Relaxed structures: GaAs0.0625Sb0.9375/In0.625Ga0.375As on InP(001)

Each layer is strained to the substrate's lattice, and an alloy is one quasirandom cell.

A superlattice of the two layers (As26Ga31In17Sb22), relaxed in r2SCAN:
96
Lattice="8.3226 0 0 0 8.3226 0 0 0 36.6641" pbc="T T T"
Ga 0.02 4.161 0.835
Ga 0.097 0 0.89
Ga 4.065 0 0.925
Ga 4.143 4.161 0.852
As 2.072 0 2.385
Sb 6.25 0 2.381
Sb 2.077 4.161 2.414
Sb 6.247 4.161 2.383
Ga 2.077 1.978 3.862
Ga 6.245 2.079 3.941
Ga 6.245 6.244 3.941
Ga 2.077 6.345 3.862
Sb 0.017 2.064 5.474
Sb 4.143 2.063 5.469
Sb 0.017 6.259 5.474
Sb 4.143 6.26 5.469
Ga 0.014 4.161 7.029
Ga 4.148 4.161 7.028
Ga 4.165 0 7.051
Ga 8.319 0 7.051
Sb 2.08 0 8.604
Sb 6.243 0 8.611
Sb 2.079 4.161 8.609
Sb 6.244 4.161 8.609
Ga 2.077 2.078 10.165
Ga 6.246 2.066 10.19
Ga 2.077 6.244 10.165
Ga 6.246 6.257 10.19
Sb 4.147 2.061 11.736
Sb 4.147 6.262 11.736
Sb 0.016 2.053 11.755
Sb 0.016 6.27 11.755
Ga 4.074 0 13.346
Ga 0 4.161 13.27
Ga 4.164 4.161 13.258
Ga 0.089 0 13.389
As 2.105 0 14.831
Sb 2.088 4.161 14.811
Sb 6.238 4.161 14.826
Sb 6.221 0 14.854
Ga 2.106 1.994 16.293
Ga 2.106 6.328 16.293
Ga 6.222 2.09 16.404
Ga 6.222 6.232 16.404
Sb 0.035 2.056 17.864
Sb 4.13 2.125 17.948
Sb 4.13 6.198 17.948
Sb 0.035 6.267 17.864
In 0.042 4.161 19.636
Ga 4.125 4.161 19.584
In 0.009 0 19.689
In 4.152 0 19.697
As 6.126 4.161 21.02
As 2.206 4.161 21.117
As 6.245 0 21.227
As 2.078 0 21.269
In 6.2 2.144 22.695
In 6.2 6.179 22.695
In 2.126 2.127 22.769
In 2.126 6.196 22.769
As 8.293 2.198 24.247
As 8.293 6.125 24.247
As 4.197 2.084 24.367
As 4.197 6.238 24.367
Ga 4.21 0 25.72
In 8.274 0 25.693
Ga 4.196 4.161 25.709
Ga 8.276 4.161 25.697
As 2.075 4.161 26.963
As 2.184 0 27.071
As 6.234 4.161 27.136
As 6.137 0 27.248
In 2.117 2.122 28.571
Ga 6.201 2.12 28.568
In 2.117 6.2 28.571
Ga 6.201 6.203 28.568
As 8.218 2.088 29.952
As 8.218 6.235 29.952
As 4.264 2.197 30.081
As 4.264 6.126 30.081
In 4.205 0 31.518
In 8.274 0 31.507
In 8.272 4.161 31.532
Ga 4.225 4.161 31.563
As 2.176 4.161 32.933
As 2.075 0 33.013
As 6.243 0 33.12
As 6.156 4.161 33.084
In 2.101 2.104 34.551
In 2.101 6.219 34.551
In 6.227 2.077 34.667
In 6.227 6.245 34.667
As 0.043 2.077 36.173
As 4.121 2.064 36.209
As 0.043 6.245 36.173
As 4.121 6.258 36.209
